Relaxed structures: Fm-3m Mg2Sn(111) on P63/mmc WSe2(0001)

4 cells of Mg2Sn(111) on 9 of WSe2(0001), with [01-1] along [11-20]; the film is strained by +3.9% and +3.9% in the plane and −1.7% along its normal. The learned potential PET-MAD placed the film on the substrate, for up to three pairs of terminations. DFT then relaxed up to 6 Å on each side of the interface, with the rest of the substrate held and the rest of the film rigid, and the same atoms of each slab alone.

The interface (48 Mg, 72 Se, 24 Sn and 36 W atoms), relaxed in r2SCAN+rVV10:
180
Lattice="9.8979 0 0 -4.949 8.5719 0 0 0 60.48" pbc="T T F"
Se 1.656 0.946 6.982
Se 4.955 0.946 6.982
Se 8.255 0.946 6.982
Se 0.006 3.803 6.982
Se 3.306 3.803 6.982
Se 6.605 3.803 6.982
Se -1.643 6.66 6.982
Se 1.656 6.66 6.982
Se 4.955 6.66 6.982
W 0.004 1.898 8.645
W 3.303 1.898 8.645
W 6.602 1.898 8.645
W -1.646 4.755 8.645
W 1.653 4.755 8.645
W 4.953 4.755 8.645
W -3.296 7.613 8.645
W 0.004 7.613 8.645
W 3.303 7.613 8.645
Se 1.654 0.945 10.306
Se 4.953 0.945 10.306
Se 8.252 0.945 10.306
Se 0.004 3.802 10.306
Se 3.303 3.802 10.306
Se 6.603 3.802 10.306
Se -1.646 6.66 10.306
Se 1.653 6.66 10.306
Se 4.953 6.66 10.306
Se 0 1.905 13.622
Se 3.299 1.905 13.622
Se 6.599 1.905 13.622
Se -1.65 4.762 13.622
Se 1.65 4.762 13.622
Se 4.949 4.762 13.622
Se -3.299 7.619 13.622
Se 0 7.619 13.622
Se 3.299 7.619 13.622
W 1.65 0.952 15.288
W 4.949 0.952 15.288
W 8.248 0.952 15.288
W 0 3.81 15.288
W 3.299 3.81 15.288
W 6.599 3.81 15.288
W -1.65 6.667 15.288
W 1.65 6.667 15.288
W 4.949 6.667 15.288
Se 0 1.905 16.954
Se 3.299 1.905 16.954
Se 6.599 1.905 16.954
Se -1.65 4.762 16.954
Se 1.65 4.762 16.954
Se 4.949 4.762 16.954
Se -3.299 7.619 16.954
Se 0 7.619 16.954
Se 3.299 7.619 16.954
Se 1.65 0.952 20.163
Se 4.949 0.952 20.163
Se 8.248 0.952 20.163
Se 0 3.81 20.163
Se 3.299 3.81 20.163
Se 6.599 3.81 20.163
Se -1.65 6.667 20.163
Se 1.65 6.667 20.163
Se 4.949 6.667 20.163
W 0 1.905 21.829
W 3.299 1.905 21.829
W 6.599 1.905 21.829
W -1.65 4.762 21.829
W 1.65 4.762 21.829
W 4.949 4.762 21.829
W -3.299 7.619 21.829
W 0 7.619 21.829
W 3.299 7.619 21.829
Se 1.65 0.952 23.496
Se 4.949 0.952 23.496
Se 8.248 0.952 23.496
Se 0 3.81 23.496
Se 3.299 3.81 23.496
Se 6.599 3.81 23.496
Se -1.65 6.667 23.496
Se 1.65 6.667 23.496
Se 4.949 6.667 23.496
Se -1.659 4.767 26.712
Se 1.66 4.77 26.731
Se 0.003 7.641 26.731
Se -0.002 1.899 26.755
Se 3.297 1.913 26.763
Se 6.599 1.906 26.757
Se 4.941 4.776 26.756
Se -3.313 7.636 26.754
Se 3.308 7.635 26.772
W 1.653 0.964 28.434
W 4.946 0.959 28.426
W 8.245 0.973 28.439
W -0.003 3.827 28.38
W 3.295 3.819 28.426
W 6.601 3.821 28.404
W -1.645 6.671 28.38
W 1.636 6.67 28.402
W 4.957 6.668 28.438
Se -1.644 4.776 30.046
Se 0.004 1.945 30.091
Se 3.303 1.917 30.113
Se 6.586 1.93 30.104
Se 1.631 4.771 30.072
Se 4.956 4.753 30.103
Se -3.271 7.618 30.09
Se -0.011 7.615 30.072
Se 3.282 7.619 30.09
Mg 5.294 3.073 32.889
Mg 2.838 7.372 32.924
Mg 0.341 3.034 32.954
Mg -2.167 7.379 32.954
Sn 5.294 0.218 33.647
Sn -2.132 4.499 33.64
Sn 2.826 4.494 33.641
Sn 0.338 0.211 33.699
Mg 2.833 1.647 34.65
Mg 0.352 5.931 34.627
Mg 7.757 1.642 34.657
Mg 5.289 5.916 34.656
Mg 0.333 0.224 36.611
Mg 5.28 0.225 36.587
Mg -2.143 4.508 36.587
Mg 2.806 4.507 36.585
Sn 2.806 1.651 37.556
Sn 7.755 1.651 37.556
Sn 0.332 5.937 37.556
Sn 5.281 5.937 37.556
Mg 0.331 3.08 38.486
Mg 5.28 3.08 38.486
Mg -2.143 7.366 38.486
Mg 2.806 7.366 38.486
Mg 2.806 1.652 40.451
Mg 7.755 1.652 40.451
Mg 0.332 5.938 40.451
Mg 5.281 5.938 40.451
Sn 0.332 3.08 41.381
Sn 5.281 3.08 41.381
Sn -2.143 7.366 41.381
Sn 2.806 7.366 41.381
Mg 0.331 0.223 42.312
Mg 5.28 0.223 42.312
Mg -2.143 4.509 42.312
Mg 2.806 4.509 42.312
Mg 0.332 3.08 44.276
Mg 5.281 3.08 44.276
Mg -2.143 7.366 44.276
Mg 2.806 7.366 44.276
Sn 0.332 0.223 45.206
Sn 5.281 0.223 45.206
Sn -2.143 4.509 45.206
Sn 2.806 4.509 45.206
Mg 2.806 1.652 46.137
Mg 7.755 1.652 46.137
Mg 0.331 5.938 46.137
Mg 5.28 5.938 46.137
Mg 0.332 0.223 48.102
Mg 5.281 0.223 48.102
Mg -2.143 4.509 48.102
Mg 2.806 4.509 48.102
Sn 2.806 1.651 49.032
Sn 7.755 1.651 49.032
Sn 0.332 5.937 49.032
Sn 5.281 5.937 49.032
Mg 0.334 3.082 50.006
Mg 5.283 3.082 50.006
Mg -2.14 7.368 50.006
Mg 2.809 7.368 50.006
Mg 2.81 1.654 51.907
Mg 7.759 1.654 51.907
Mg 0.335 5.94 51.907
Mg 5.284 5.94 51.907
Sn 0.333 3.078 52.966
Sn 5.282 3.078 52.966
Sn -2.141 7.364 52.966
Sn 2.808 7.364 52.966
Mg 0.335 0.225 53.516
Mg 5.284 0.225 53.516
Mg -2.14 4.511 53.516
Mg 2.809 4.511 53.516

The strained slab of Fm-3m Mg2Sn(111) alone (48 Mg and 24 Sn atoms), relaxed in r2SCAN+rVV10:
72
Lattice="9.8979 0 0 -4.949 8.5719 0 0 0 33.6" pbc="T T F"
Mg 0.347 3.076 6.584
Mg 5.298 3.075 6.583
Mg -2.126 7.361 6.585
Mg 2.822 7.362 6.586
Sn 0.344 0.218 7.125
Sn 5.295 0.217 7.127
Sn -2.13 4.505 7.127
Sn 2.818 4.505 7.126
Mg 2.824 1.646 8.183
Mg 7.77 1.646 8.183
Mg 0.347 5.93 8.182
Mg 5.298 5.928 8.184
Mg 0.35 0.22 10.078
Mg 5.299 0.221 10.08
Mg -2.125 4.506 10.081
Mg 2.825 4.507 10.08
Sn 2.819 1.649 11.057
Sn 7.768 1.649 11.057
Sn 0.345 5.935 11.057
Sn 5.294 5.935 11.057
Mg 0.344 3.079 11.988
Mg 5.293 3.079 11.988
Mg -2.13 7.364 11.988
Mg 2.818 7.364 11.988
Mg 2.819 1.65 13.952
Mg 7.768 1.65 13.952
Mg 0.344 5.936 13.952
Mg 5.293 5.936 13.952
Sn 0.344 3.078 14.882
Sn 5.294 3.078 14.882
Sn -2.13 7.364 14.882
Sn 2.819 7.364 14.882
Mg 0.344 0.221 15.813
Mg 5.293 0.221 15.813
Mg -2.13 4.507 15.813
Mg 2.818 4.507 15.813
Mg 0.344 3.078 17.778
Mg 5.293 3.078 17.778
Mg -2.13 7.364 17.778
Mg 2.819 7.364 17.778
Sn 0.345 0.221 18.708
Sn 5.293 0.221 18.708
Sn -2.13 4.507 18.708
Sn 2.819 4.507 18.708
Mg 2.818 1.65 19.638
Mg 7.767 1.65 19.638
Mg 0.344 5.936 19.638
Mg 5.293 5.936 19.638
Mg 0.344 0.221 21.603
Mg 5.293 0.221 21.603
Mg -2.13 4.507 21.603
Mg 2.819 4.507 21.603
Sn 2.819 1.649 22.533
Sn 7.768 1.649 22.533
Sn 0.345 5.935 22.533
Sn 5.294 5.935 22.533
Mg 0.347 3.08 23.507
Mg 5.296 3.08 23.507
Mg -2.128 7.366 23.507
Mg 2.821 7.366 23.507
Mg 2.822 1.652 25.408
Mg 7.771 1.652 25.408
Mg 0.348 5.938 25.408
Mg 5.297 5.938 25.408
Sn 0.346 3.076 26.467
Sn 5.295 3.076 26.467
Sn -2.128 7.362 26.467
Sn 2.821 7.362 26.467
Mg 0.347 0.223 27.017
Mg 5.296 0.223 27.017
Mg -2.127 4.509 27.017
Mg 2.822 4.509 27.017
